Crystal record: LaNi2SiN (Cmcm)

LaNi2SiN was modelled from LaMn2SiN (Cmcm; itself a constructed crystal) by replacing Mn by Ni.

How was it computed?
The geometry is from r2SCAN (VASP, 520 eV cutoff) under symmetry constraints. Values from PBEsol (VASP) and the machine-learned potential MACE-MPA-0 follow a separate relaxation.

Computing times, on virtual CPUs of a shared Intel Xeon server
Method | k-points | One run
r2SCAN (VASP) | 9×9×4 | not given
PBEsol (VASP) | 9×9×4 | not given
revTPSS (VASP) | 9×9×4 | not given
HSE06 (VASP) | 5×5×3 | not given
MACE-MPA-0 | n/a | under 1 s on 1 CPU
PBEsol+DMFT (w2dynamics) | 10×10×6 | 11 min on 8 CPUs
One run is the wall time to compute the 10-atom cell from scratch, at fixed geometry with those k-points, plus any analysis of its bands, orbitals and charges, which differs between methods. DMFT's k-points and times are for primitive cells, which can have fewer atoms, and one run covers its bands and all the iterations of its loop.

The properties listed below are for a state with no moment on Ni. Optical values are for the mean permittivity over polarisations, from direct transitions, broadened by 0.1 eV or more, and lack excitons, local fields and phonons. They have a k-mesh of their own (12×12×6), which can leave them a few per cent off. Free electrons have Gaussian fillings of 0.2 eV here, and an assumed damping of 0.1 eV. In tests on known metals, the reflectance of orange or red light was typically 5 points off, but up to 30 in coloured ones such as copper and gold. In tests on known crystals, the index and extinction at 193 nm were typically 0.1 off, and at times 0.6. The density of states is a broadened average over interpolated bands, and can be 20% or more from the value at the Fermi level itself.

Where are the atoms?
data_LaNi2SiN
_symmetry_space_group_name_H-M 'Cmcm'
_symmetry_Int_Tables_number 63
_cell_length_a 3.639
_cell_length_b 11.256
_cell_length_c 6.863
_cell_angle_alpha 90
_cell_angle_beta 90
_cell_angle_gamma 90
loop_
_atom_site_label
_atom_site_fract_x
_atom_site_fract_y
_atom_site_fract_z
N1 0 0 0
Si1 0 0.2705 0.25
Ni1 0 0.1712 0.5556
La1 0 0.5409 0.25

What is known of its stability?
At 0 K, MACE-MPA-0 finds no imaginary vibration in a supercell of 80 atoms.

What does the calculation predict?
Property | r2SCAN | PBEsol | MACE-MPA-0
Formation energy (eV/atom) | −0.847 | −0.863 | −0.795
Volume per atom (Å³) | 14.06 | 13.74 | 14.02
Reflectance at 589 nm (%) | 52.3 | 50.9 | n/a
Refractive index at 589 nm | 2.33 | 2.43 | n/a
Extinction coefficient at 193 nm | 1.44 | 1.52 | n/a
Bulk modulus (GPa) | n/a | n/a | 111
Density of states at E_F (states/eV per atom) | 0.51 | 0.55 | n/a

It has no band gap in r2SCAN. Dynamical mean-field theory (PBEsol+DMFT in w2dynamics; U = 8.9 eV and J = 0.93 eV on Ni d; a static U of 6 eV on N p; no 4f states) describes the paramagnet at 600 K. Such results depend on U and J, and some true Mott insulators stay metals. The paramagnet is a Fermi liquid. It has a mass enhancement of 1.2 and no large unscreened d moment.